Relaxed point defects in TiSc7Hf12Mo4N24 (C2)

Each is one defect in a periodic cell, named by the atoms that it adds and removes. Nearby atoms may have rearranged, and its site needn't be the most stable one. Unless it was free, the lattice is the bulk crystal's, which may come from another functional.

One interstitial H atom (HHf24Mo8N48Sc14Ti2, net moment 0.7 μB), relaxed in r2SCAN with the lattice free:
97
Lattice="-0.7099 0.0002 -16.4513 7.6089 -4.7452 16.4611 -7.6077 -4.7431 -16.461" pbc="T T T"
N -6.814 -4.746 -29.28
N -7.691 -4.746 -26.288
Mo -5.488 -4.736 -25.779
Hf -6.16 -4.753 -22.59
N -4.001 -4.743 -22.164
Sc -4.344 -6.309 -20.565
Sc -4.345 -3.187 -20.564
Mo -6.848 -4.754 -19.558
N -4.628 -4.743 -18.985
Sc -2.495 -7.965 -18.477
Hf -2.532 -4.756 -18.469
Sc -2.496 -1.524 -18.49
Hf -5.081 -6.326 -17.485
Hf -5.086 -3.152 -17.476
N -2.9 -6.401 -17.02
N -2.885 -3.085 -17.023
Ti -0.718 -9.471 -16.388
N -5.491 -4.746 -15.993
Mo -3.189 -4.736 -15.477
N -1.078 -7.869 -14.968
N -1.067 -1.639 -14.975
N -0.991 -4.746 -14.874
N -3.601 -6.357 -13.866
N -3.597 -3.129 -13.859
Hf -1.439 -6.352 -13.376
Hf -1.443 -3.139 -13.355
N 0.729 -6.391 -12.909
N 0.728 -3.107 -12.894
Hf -3.989 -4.745 -12.314
N -1.865 -4.747 -11.877
N -1.788 -7.873 -11.82
N -1.788 -1.624 -11.805
Hf 0.381 -7.881 -11.325
Mo 0.377 -4.759 -11.323
Hf 0.377 -1.609 -11.304
N -4.349 -6.384 -10.855
N -4.353 -3.101 -10.863
Sc -2.147 -6.268 -10.272
Sc -2.147 -3.219 -10.263
N 0.005 -6.375 -9.718
N 0.014 -3.138 -9.729
Hf 2.15 -6.325 -9.266
Hf 2.145 -3.156 -9.257
N -2.549 -7.85 -8.805
N -2.566 -1.634 -8.802
N -2.513 -4.746 -8.706
Hf -0.359 -7.96 -8.235
Ti -0.361 -4.723 -8.215
Sc -0.358 -1.562 -8.237
N 1.859 -4.747 -7.795
N 1.824 -7.859 -7.676
N 1.842 -1.629 -7.677
Hf -2.892 -6.343 -7.223
Hf -2.885 -3.135 -7.232
N -0.789 -6.488 -6.743
N -0.799 -3.017 -6.743
H 0.181 -4.745 -6.422
Sc 1.434 -6.275 -6.181
Sc 1.432 -3.212 -6.195
N 3.635 -6.358 -5.619
N 3.636 -3.127 -5.612
Mo -1.009 -4.752 -5.231
Hf -1.091 -1.589 -5.156
Hf -1.095 -7.91 -5.135
N 1.091 -7.845 -4.664
N 1.089 -1.652 -4.677
N 1.186 -4.75 -4.511
Hf 3.273 -4.746 -4.074
N -1.415 -6.336 -3.597
N -1.417 -3.158 -3.608
Hf 0.74 -6.362 -3.067
Hf 0.744 -3.132 -3.091
N 2.914 -6.393 -2.604
N 2.91 -3.095 -2.611
N 0.294 -4.745 -1.575
N 0.384 -7.893 -1.491
N 0.375 -1.621 -1.486
Mo 2.511 -4.738 -1.072
N 4.788 -4.748 -0.46
Sc 0.004 -6.326 0.001
Hf 0.001 -3.196 0.003
N 2.207 -6.375 0.551
N 2.188 -3.113 0.551
Hf 4.379 -6.326 1.034
Hf 4.382 -3.154 1.026
Sc 1.801 -7.961 2.036
Sc 1.801 -1.528 2.048
Hf 1.821 -4.757 2.083
N 3.926 -4.744 2.527
Mo 6.16 -4.761 3.009
Sc 3.625 -6.302 4.114
Sc 3.624 -3.195 4.115
N 3.321 -4.745 5.686
Hf 5.428 -4.756 6.172
Mo 4.814 -4.731 9.262
N 6.989 -4.751 9.816
N 6.106 -4.748 12.83
